Relaxed structures from a DFT study of randomly placed Al atoms on Hf sites in HfN (Fm-3m); 2.9 per 100 lattice sites, or 6% of the Hf sites

They can include metastable forms, forms that only their symmetry keeps from distorting, and reference structures, such as a clean host or a free molecule. Many lattices were held, and may come from another functional. Learned potentials proposed many of the starting structures, and made any amorphous part.

A periodic cell (6 Al, 98 Hf and 104 N atoms), relaxed in PBEsol with the lattice free:
208
Lattice="6.7085 -8.9452 6.7173 -11.1689 -6.6943 0.0075 4.4779 -6.6991 -11.1878" pbc="T T T"
Hf -2.236 -11.162 -8.951
N -4.457 -15.502 -8.939
N -6.564 -13.382 -8.939
Al -4.458 -13.395 -8.942
N -2.356 -13.401 -8.94
Hf 0.002 -13.408 -8.935
N -4.468 -11.292 -8.944
N 0.012 -11.175 -8.935
Hf 2.251 -11.155 -8.942
N -2.226 -8.929 -8.94
Hf 0.008 -8.93 -8.939
N 2.245 -8.921 -8.934
Hf 4.483 -8.92 -8.942
Hf 2.244 -6.688 -8.95
N -4.461 -13.404 -6.834
N -0.09 -17.963 -6.699
Al -2.182 -17.902 -6.699
N -2.212 -15.771 -6.704
Hf -4.447 -15.641 -6.693
Hf 0.002 -15.63 -6.703
N 2.234 -15.639 -6.705
Hf -2.22 -13.403 -6.699
N 0.013 -13.406 -6.707
Hf 2.242 -13.4 -6.697
N 4.491 -13.394 -6.71
Hf 6.719 -13.39 -6.713
N -6.69 -11.17 -6.719
Hf -4.459 -11.17 -6.716
N -2.225 -11.176 -6.713
Hf 0.011 -11.181 -6.697
N 2.253 -11.162 -6.705
Hf 4.484 -11.154 -6.707
N 6.86 -11.175 -6.712
N -4.457 -8.925 -6.72
Hf -2.217 -8.935 -6.706
Hf 2.251 -8.929 -6.708
N 4.483 -8.927 -6.712
N 0.017 -8.811 -6.708
Al 0.011 -6.7 -6.71
N 2.114 -6.703 -6.712
Hf 4.482 -6.704 -6.715
Hf 2.245 -4.473 -6.724
N 0.013 -20.102 -4.586
N -2.215 -17.869 -4.592
N 0.011 -6.702 -4.597
Hf 2.238 -20.097 -4.46
Hf 0.015 -17.877 -4.454
N 2.235 -17.871 -4.468
Hf 4.465 -17.872 -4.455
N 6.706 -17.87 -4.463
N -4.453 -15.635 -4.462
Hf -2.223 -15.64 -4.474
Hf 2.243 -15.649 -4.457
N 4.485 -15.637 -4.467
Hf 6.724 -15.638 -4.471
N 8.951 -15.628 -4.474
Hf 11.176 -15.629 -4.462
Hf -4.461 -13.408 -4.472
N -2.23 -13.407 -4.465
Hf 0.006 -13.404 -4.473
N 2.25 -13.409 -4.46
Hf 4.488 -13.404 -4.462
N 6.724 -13.405 -4.479
Hf 8.96 -13.405 -4.458
Hf -6.697 -11.171 -4.478
N -4.455 -11.172 -4.467
Hf -2.216 -11.174 -4.479
N 0.019 -11.172 -4.465
Hf 2.249 -11.168 -4.464
N 4.486 -11.169 -4.472
Hf 6.726 -11.17 -4.475
N -6.688 -8.929 -4.476
Hf -4.455 -8.933 -4.483
N -2.222 -8.941 -4.469
Hf 0.013 -8.94 -4.472
Hf 4.486 -8.936 -4.477
N -4.464 -6.699 -4.477
Hf -2.222 -6.704 -4.477
Hf 2.247 -6.702 -4.478
N 4.48 -6.707 -4.473
Hf 0.006 -4.467 -4.476
N 2.235 -4.473 -4.478
N 0.006 -15.64 -4.347
N 2.25 -8.935 -4.347
Hf 0.015 -20.103 -2.236
Hf -2.212 -17.88 -2.233
Hf 2.236 -17.869 -2.24
N 0.013 -17.744 -2.231
Hf -4.446 -15.644 -2.233
N -2.103 -15.647 -2.229
Al 0.011 -15.64 -2.232
N 2.118 -15.643 -2.229
Hf 4.48 -15.644 -2.228
N 0.015 -13.539 -2.231
N -4.459 -13.414 -2.227
Hf -2.221 -13.412 -2.235
Hf 2.245 -13.418 -2.229
N 4.484 -13.413 -2.229
Hf 6.723 -13.404 -2.238
N 8.951 -13.411 -2.232
N -6.696 -11.166 -2.225
Hf -4.454 -11.179 -2.223
N -2.214 -11.165 -2.23
Hf 0.021 -11.164 -2.237
Hf 4.479 -11.178 -2.238
N 6.719 -11.171 -2.231
N 2.246 -11.048 -2.232
N -8.939 -8.928 -2.229
Hf -6.709 -8.926 -2.228
N -4.452 -8.934 -2.23
Hf -2.215 -8.931 -2.238
N 0.139 -8.938 -2.237
Al 2.248 -8.936 -2.235
N 4.367 -8.945 -2.234
N 2.239 -6.831 -2.236
N -6.705 -6.695 -2.24
Hf -4.466 -6.695 -2.236
N -2.228 -6.698 -2.238
Hf 0.009 -6.705 -2.24
Hf 4.475 -6.713 -2.238
Hf -2.225 -4.463 -2.239
N 0.004 -4.464 -2.238
Hf 2.235 -4.464 -2.233
Hf 0 -2.233 -2.24
N 6.717 -15.641 -2.104
N 0.019 -15.641 -0.12
N 2.248 -8.938 -0.127
N -2.222 -17.874 0
Hf 0.014 -17.88 -0.008
N -4.456 -15.645 -0.001
Hf -2.226 -15.637 0.01
Hf 2.247 -15.638 -0.003
N 4.61 -15.649 0.005
N 6.716 -13.539 0.001
Hf -4.462 -13.413 0.016
N -2.224 -13.406 0.006
Hf 0.016 -13.405 0.004
N 2.244 -13.414 -0.002
Hf 4.475 -13.419 0.003
Hf -6.698 -11.17 0.018
N -4.46 -11.177 0.009
Hf -2.228 -11.181 0.013
N 0.009 -11.169 -0.003
Hf 2.248 -11.183 -0.001
N 4.485 -11.176 -0.002
Hf 6.716 -11.166 0.005
Hf -8.927 -8.93 0.011
N -6.7 -8.937 0.015
Hf -4.472 -8.936 0.024
N -2.23 -8.942 0.003
Hf 0.015 -8.939 -0.004
Hf 4.484 -8.936 0.012
Hf -6.713 -6.699 0.007
N -4.47 -6.696 0.008
Hf -2.233 -6.701 -0.004
N 0.004 -6.699 -0.011
Hf 2.246 -6.695 0.011
N 4.477 -6.705 -0.004
N -6.714 -4.465 0.001
Hf -4.483 -4.459 0.013
N -2.24 -4.457 0.005
Hf 0.007 -4.458 0.004
N 2.239 -4.462 0
Hf -2.235 -2.212 0.011
N 0.007 -2.221 0.005
N -8.943 -6.693 0.127
Hf -2.218 -17.881 2.248
Hf -4.463 -15.632 2.245
Hf -2.237 -13.404 2.248
Hf 2.242 -13.41 2.228
N 4.478 -13.404 2.239
Hf -4.473 -11.165 2.246
Hf -0.001 -11.171 2.234
N 2.232 -11.161 2.244
Hf 4.472 -11.165 2.24
N 6.711 -11.179 2.239
Hf -2.239 -8.941 2.246
N 0.003 -8.933 2.243
Hf 2.245 -8.921 2.244
N -2.237 -6.699 2.243
Hf 0.02 -6.695 2.234
N 2.244 -6.694 2.247
Hf 4.468 -6.702 2.232
N 0.007 -4.458 2.246
Hf 2.245 -4.477 2.24
N -2.226 -15.642 2.257
Hf 0.008 -15.64 2.251
N 0.004 -13.407 2.252
N -2.237 -11.175 2.259
Hf -6.699 -8.936 2.257
N -4.471 -8.935 2.264
N 4.476 -8.932 2.256
N -4.467 -13.401 2.378
N -6.699 -11.166 2.381
Hf -2.238 -15.629 4.483
N -4.469 -15.496 4.492
Al -4.5 -13.369 4.487
N -2.377 -13.401 4.486
Hf -0.012 -13.412 4.49
N 2.224 -13.405 4.479
Hf -2.244 -11.175 4.499
N -0.013 -11.179 4.482
Hf 2.236 -11.166 4.485
N 4.47 -11.16 4.486
Hf 0 -8.938 4.488
N 2.242 -8.925 4.478
Hf 4.479 -8.936 4.485
N 4.579 -6.601 4.482

A periodic cell (6 Al, 98 Hf and 104 N atoms), relaxed in PBEsol with the lattice free:
208
Lattice="-11.1692 0.002 -6.6903 -4.4837 8.9496 8.9446 4.4838 8.9551 -8.95" pbc="T T T"
N -6.692 8.946 -13.411
Hf -4.454 8.953 -13.407
N -6.69 6.72 -11.173
Hf -4.455 6.711 -11.175
N -4.459 8.948 -11.172
Hf -6.703 8.959 -11.168
Hf -2.224 8.954 -11.178
N -6.703 11.197 -11.169
Hf -4.465 11.184 -11.173
N -8.928 8.964 -11.018
N 0.018 8.955 -11.048
N -6.699 4.476 -8.954
Hf -8.928 4.479 -8.932
Hf -6.697 6.724 -8.939
N -4.455 6.727 -8.946
Hf -2.22 6.721 -8.946
N -8.925 6.86 -8.927
Al -8.929 8.988 -8.9
N -6.812 8.957 -8.935
Hf -4.466 8.958 -8.944
N -2.109 8.953 -8.943
Al 0.017 8.952 -8.94
N 2.117 8.954 -8.934
Hf -6.701 11.192 -8.935
N -4.464 11.186 -8.937
Hf -2.23 11.192 -8.939
Hf -8.935 13.438 -8.933
N -6.713 13.433 -8.934
N -8.933 11.099 -8.824
N 0.008 8.952 -6.828
N -8.931 9.053 -6.805
N -11.169 2.241 -6.682
Hf -8.937 2.243 -6.702
N -6.703 2.245 -6.703
N -8.935 4.476 -6.705
Hf -6.704 4.481 -6.712
N -4.458 4.478 -6.706
Hf -2.215 4.484 -6.7
N -11.164 6.715 -6.692
Hf -8.932 6.707 -6.7
N -6.7 6.718 -6.708
Hf -4.463 6.723 -6.71
N -2.217 6.724 -6.713
Hf 0.026 6.721 -6.697
N 2.249 6.728 -6.714
Hf -6.692 8.955 -6.702
N -4.462 8.959 -6.716
Hf -2.227 8.963 -6.703
Hf 2.235 8.958 -6.7
Al -8.934 11.122 -6.74
N -11.027 11.2 -6.709
N -6.834 11.194 -6.709
Hf -4.46 11.193 -6.702
N -2.231 11.191 -6.701
Hf 0.01 11.188 -6.691
N 2.236 11.189 -6.704
Hf -11.164 13.428 -6.696
N -8.938 13.418 -6.714
Hf -6.713 13.424 -6.709
N -4.472 13.43 -6.699
Hf -2.229 13.422 -6.703
N -11.025 15.657 -6.697
Al -8.938 15.693 -6.698
N -6.843 15.658 -6.7
N -8.934 11.183 -4.624
N -8.937 15.662 -4.61
Hf -11.188 2.229 -4.451
N -8.945 2.234 -4.47
Hf -6.699 2.228 -4.467
N -4.454 2.233 -4.465
Hf -8.941 4.475 -4.474
N -6.702 4.477 -4.462
Hf -4.462 4.473 -4.457
N -2.223 4.474 -4.461
Hf 0.018 4.488 -4.475
Hf -11.181 6.73 -4.453
N -8.944 6.717 -4.464
Hf -6.704 6.726 -4.475
N -4.46 6.719 -4.467
Hf -2.215 6.718 -4.473
N 0.012 6.729 -4.467
Hf 2.241 6.738 -4.478
N -11.168 8.961 -4.459
Hf -8.937 8.956 -4.465
N -6.706 8.957 -4.469
Hf -4.463 8.961 -4.48
N -2.219 8.955 -4.46
Hf 0.023 8.954 -4.468
Hf -11.163 11.194 -4.477
Hf -6.711 11.19 -4.479
N -4.463 11.197 -4.471
Hf -2.22 11.192 -4.464
Hf 2.232 11.187 -4.48
N 0.007 11.316 -4.462
N -11.165 13.426 -4.473
Hf -8.939 13.42 -4.481
N -6.702 13.428 -4.475
Hf -4.475 13.434 -4.471
N -2.106 13.428 -4.466
Al 0.004 13.432 -4.463
N 2.105 13.43 -4.46
Hf -11.173 15.659 -4.469
Hf -6.702 15.666 -4.467
N -4.466 15.664 -4.473
N -11.179 4.482 -4.449
N 0.014 13.427 -2.356
N -6.707 2.234 -2.228
Hf -4.467 2.24 -2.223
N -2.234 2.231 -2.219
Hf 0.01 2.229 -2.237
Hf -11.196 4.476 -2.208
N -8.954 4.477 -2.226
Hf -6.701 4.467 -2.211
N -4.466 4.476 -2.219
Hf -2.228 4.472 -2.227
N 0.009 4.476 -2.238
N -11.188 6.705 -2.226
Hf -8.955 6.726 -2.227
N -6.706 6.706 -2.231
Hf -4.466 6.71 -2.221
N -2.226 6.719 -2.23
Hf 0.02 6.73 -2.244
Hf -11.18 8.951 -2.225
N -8.944 8.963 -2.236
Hf -6.714 8.956 -2.24
N -4.459 8.952 -2.233
Hf -2.218 8.964 -2.233
N 0.135 8.961 -2.244
N -11.298 11.194 -2.232
Hf -8.936 11.191 -2.235
N -6.701 11.196 -2.236
Hf -4.457 11.197 -2.232
N -2.225 11.196 -2.229
Hf 0.004 11.186 -2.236
N -13.404 13.305 -2.223
Hf -11.173 13.43 -2.241
N -8.942 13.423 -2.246
Hf -6.709 13.433 -2.242
N -4.463 13.434 -2.228
Hf -2.214 13.43 -2.228
N -6.698 15.672 -2.231
Hf -4.464 15.666 -2.24
N -2.229 15.668 -2.223
Hf 0.011 15.672 -2.24
N -13.412 11.192 -0.112
N -4.479 2.117 0.018
Hf -2.239 2.228 0.017
Hf -8.96 4.464 0.019
N -6.714 4.478 0.015
Hf -4.477 4.473 0.006
N -2.242 4.477 0.012
Hf 0 4.472 -0.003
Hf -11.199 6.71 0.012
N -8.952 6.71 0.018
Hf -6.707 6.709 0.014
N -4.473 6.701 0.017
Hf -2.236 6.722 0.014
Hf -13.426 8.942 0.008
N -11.189 8.953 0.007
Hf -8.95 8.951 0.002
N -6.703 8.954 0.005
Hf -4.454 8.952 0.016
N -2.229 8.961 0.001
Hf -0.003 8.961 -0.009
Hf -11.184 11.191 0.002
N -8.943 11.192 -0.002
Hf -6.706 11.195 0.002
N -4.458 11.197 0.006
Hf -2.222 11.197 -0.004
Hf -8.944 13.439 -0.013
N -6.694 13.428 -0.002
Hf -4.449 13.429 0.008
N -2.222 13.424 -0.002
Hf -2.229 15.666 0.006
N -4.462 15.798 0.006
Hf -0.002 17.898 -0.011
N -13.422 6.699 0.157
N -13.427 8.833 2.248
Hf -11.189 8.949 2.243
N -8.949 8.948 2.245
Hf -2.236 8.951 2.241
Hf -8.949 11.183 2.242
N -6.7 11.191 2.246
Hf -4.461 11.19 2.243
N -4.461 13.428 2.238
Hf -2.225 13.438 2.228
Hf -2.255 4.469 2.262
Hf -8.948 6.713 2.255
N -6.72 6.707 2.252
Hf -4.476 6.716 2.257
N -2.246 6.709 2.251
Hf -6.714 8.948 2.252
N -4.473 8.956 2.258
N -4.484 4.477 2.367
N -2.235 11.192 2.353
N -4.478 6.575 4.481
Hf -6.709 6.717 4.493
Hf -2.252 6.714 4.481
N -11.187 8.944 4.477
Hf -8.948 8.943 4.481
Hf -4.471 8.946 4.491
N -6.713 8.956 4.485
N -2.239 9.086 4.466
Hf -6.709 11.184 4.484
N -4.347 11.188 4.475
Al -2.238 11.191 4.465
Hf -6.708 8.945 6.72
N -4.478 8.949 6.715

A periodic cell (6 Al, 98 Hf and 104 N atoms), relaxed in PBEsol with the lattice free:
208
Lattice="-0.0004 -8.9455 8.9431 -4.4878 8.9595 8.9573 -13.4105 -2.2271 -2.2258" pbc="T T T"
N -13.413 -2.226 0.007
Hf -11.163 -2.212 0.016
N -8.938 -2.212 0.021
Hf -6.712 -2.219 0.008
Hf -8.944 0.01 0.017
N -6.717 0.011 0.139
Hf -13.41 -2.233 2.248
N -6.706 -2.24 2.244
Hf -4.475 -2.248 2.233
N -2.244 -2.247 2.235
Hf -0.017 -2.242 2.235
N -13.41 0.014 2.246
Hf -11.165 0.029 2.246
N -8.79 0.022 2.239
Al -6.706 0.039 2.24
N -4.63 -0.009 2.229
Hf -2.247 -0.012 2.232
N -6.724 2.131 2.234
Hf -8.946 2.246 2.246
N -2.235 2.229 2.228
Hf -13.409 -6.704 2.25
N -13.418 -4.469 2.25
Hf -11.172 -4.468 2.261
N -8.789 -4.456 2.263
N -11.173 -2.214 2.257
Hf -8.934 -2.219 2.257
N -15.647 2.245 2.253
N -6.71 -4.469 4.347
N -6.708 0.003 4.338
Hf -13.409 -8.934 4.482
N -13.415 -6.701 4.485
Hf -11.171 -6.692 4.493
Hf -6.702 -6.703 4.491
N -2.243 -4.603 4.462
Hf -13.391 -4.468 4.491
N -11.157 -4.462 4.494
Hf -8.93 -4.462 4.484
Hf -4.482 -4.486 4.471
N -13.405 -2.225 4.493
Hf -11.16 -2.232 4.493
N -8.934 -2.227 4.493
Hf -6.708 -2.244 4.478
N -4.475 -2.246 4.463
Hf -2.247 -2.237 4.461
N -15.647 0.011 4.483
Hf -13.413 0.018 4.487
N -11.181 0.013 4.488
Hf -8.941 0.008 4.473
Hf -4.468 -0.007 4.464
N -2.233 -0.006 4.466
N -4.479 2.237 4.472
Hf -2.247 2.232 4.467
Hf -15.658 2.252 4.489
N -13.414 2.262 4.502
Hf -11.171 2.259 4.477
N -8.941 2.25 4.475
Hf -6.712 2.252 4.461
N -8.935 -6.681 4.624
N -2.248 -6.714 6.574
N -13.433 -8.929 6.714
Hf -11.176 -8.919 6.723
Hf -6.703 -8.922 6.705
N -8.929 -8.79 6.741
Hf -13.401 -6.695 6.717
N -11.036 -6.689 6.73
N -6.846 -6.697 6.719
Hf -4.488 -6.71 6.699
N -13.422 -4.463 6.727
Hf -11.18 -4.462 6.727
Hf -6.701 -4.474 6.719
N -4.475 -4.478 6.707
Hf -2.251 -4.482 6.699
Hf -13.403 -2.229 6.736
N -11.161 -2.227 6.729
Hf -8.94 -2.235 6.71
N -6.726 -2.238 6.712
Hf -4.492 -2.248 6.701
N -2.235 -2.237 6.7
Hf -15.659 0.022 6.732
N -13.417 0.024 6.735
Hf -11.173 0.009 6.731
N -8.941 -0.009 6.725
Hf -6.717 -0.004 6.725
N -4.487 -0.003 6.711
Hf -2.248 -0.001 6.698
Hf -8.953 2.241 6.718
N -6.715 2.235 6.716
Hf -4.475 2.24 6.713
N -15.667 2.26 6.732
Hf -13.424 2.266 6.744
N -11.191 2.257 6.726
Hf -15.654 4.503 6.74
N -13.415 4.512 6.743
Hf -11.187 4.496 6.715
N -8.962 4.486 6.711
Hf -6.729 4.485 6.709
N -4.484 4.485 6.714
Hf -13.424 6.742 6.742
Al -8.939 -6.651 6.768
N -8.936 -4.552 6.835
Hf -13.4 -8.925 8.948
Hf -4.487 -8.939 8.935
N -2.247 -8.945 8.934
Hf -0.005 -8.937 8.941
Hf -6.7 -6.693 8.94
N -4.472 -6.708 8.935
Hf -2.254 -6.708 8.943
N -8.942 -6.586 8.871
N -6.844 -4.473 8.947
Hf -4.495 -4.478 8.935
N -2.241 -4.476 8.94
Hf -6.71 -2.247 8.944
N -4.472 -2.239 8.941
Hf -2.241 -2.24 8.95
N -6.727 -0.004 8.946
Hf -4.493 0.001 8.949
N -2.244 0.009 8.948
N -8.97 6.717 8.949
N -4.498 6.72 8.949
N -11.166 -8.922 8.96
N -13.417 -6.689 8.952
Hf -11.174 -6.687 8.964
N -15.65 -4.455 8.958
Hf -13.402 -4.457 8.961
N -11.047 -4.455 8.963
Al -8.944 -4.464 8.953
N -8.949 -2.336 9.039
Hf -15.652 -2.219 8.969
N -13.42 -2.218 8.965
Hf -11.185 -2.225 8.966
N -15.664 0.023 8.972
Hf -13.42 0.018 8.979
N -11.183 0.009 8.977
Hf -8.951 0.014 8.966
Hf -11.185 2.247 8.986
N -8.955 2.236 8.951
Hf -6.733 2.234 8.959
N -4.495 2.244 8.95
Hf -15.664 2.26 8.981
N -13.43 2.269 8.981
N -15.672 4.503 8.982
Hf -13.427 4.512 8.985
Hf -8.961 4.474 8.963
N -6.724 4.473 8.951
Hf -4.497 4.48 8.963
Hf -6.74 6.722 8.958
N -11.194 4.497 9.1
N -8.941 -4.374 11.074
Al -8.949 -2.267 11.147
Hf -13.389 -6.685 11.189
N -11.161 -6.685 11.191
Hf -4.489 -6.704 11.169
Hf -11.177 -4.463 11.19
Hf -6.711 -4.461 11.177
N -4.481 -4.466 11.168
Hf -2.246 -4.472 11.176
Hf -15.658 -4.449 11.192
N -13.418 -4.444 11.201
N -15.655 -2.21 11.206
Hf -13.419 -2.207 11.197
N -11.05 -2.216 11.199
N -6.855 -2.238 11.175
Hf -4.493 -2.234 11.187
N -8.957 -0.128 11.182
Hf -15.649 0.031 11.21
N -13.419 0.027 11.215
Hf -11.181 0.02 11.207
Hf -6.728 0.003 11.183
N -4.482 0.001 11.184
Hf -8.964 2.247 11.196
Hf -4.507 2.241 11.192
N -15.659 2.258 11.212
Hf -13.424 2.263 11.21
N -11.194 2.377 11.217
Al -11.193 4.465 11.204
N -9.107 4.478 11.193
Hf -6.735 4.477 11.195
N -4.495 4.479 11.196
N -6.734 2.237 11.314
N -8.946 -2.232 13.289
Hf -8.949 -4.456 13.422
N -6.726 -4.457 13.406
Hf -4.493 -4.463 13.405
N -15.655 -4.447 13.436
Hf -13.413 -4.445 13.439
N -11.179 -4.444 13.433
Hf -15.66 -2.203 13.438
N -13.426 -2.205 13.445
Hf -11.18 -2.201 13.436
Hf -6.719 -2.237 13.403
N -4.484 -2.228 13.422
N -15.654 0.033 13.442
N -11.193 0.028 13.437
Hf -8.966 0.017 13.42
Hf -4.491 0.011 13.418
N -6.726 0.125 13.414
N -8.827 2.245 13.427
Al -6.734 2.246 13.424
N -4.622 2.248 13.429
Hf -13.415 0.043 13.457
Hf -4.492 -2.219 15.65
N -15.661 -2.204 15.675
N -11.194 -2.209 15.675
Hf -8.963 -2.214 15.668
N -6.732 -2.222 15.65
N -8.963 0.017 15.655
Hf -6.738 0.017 15.654
N -4.49 0.016 15.658
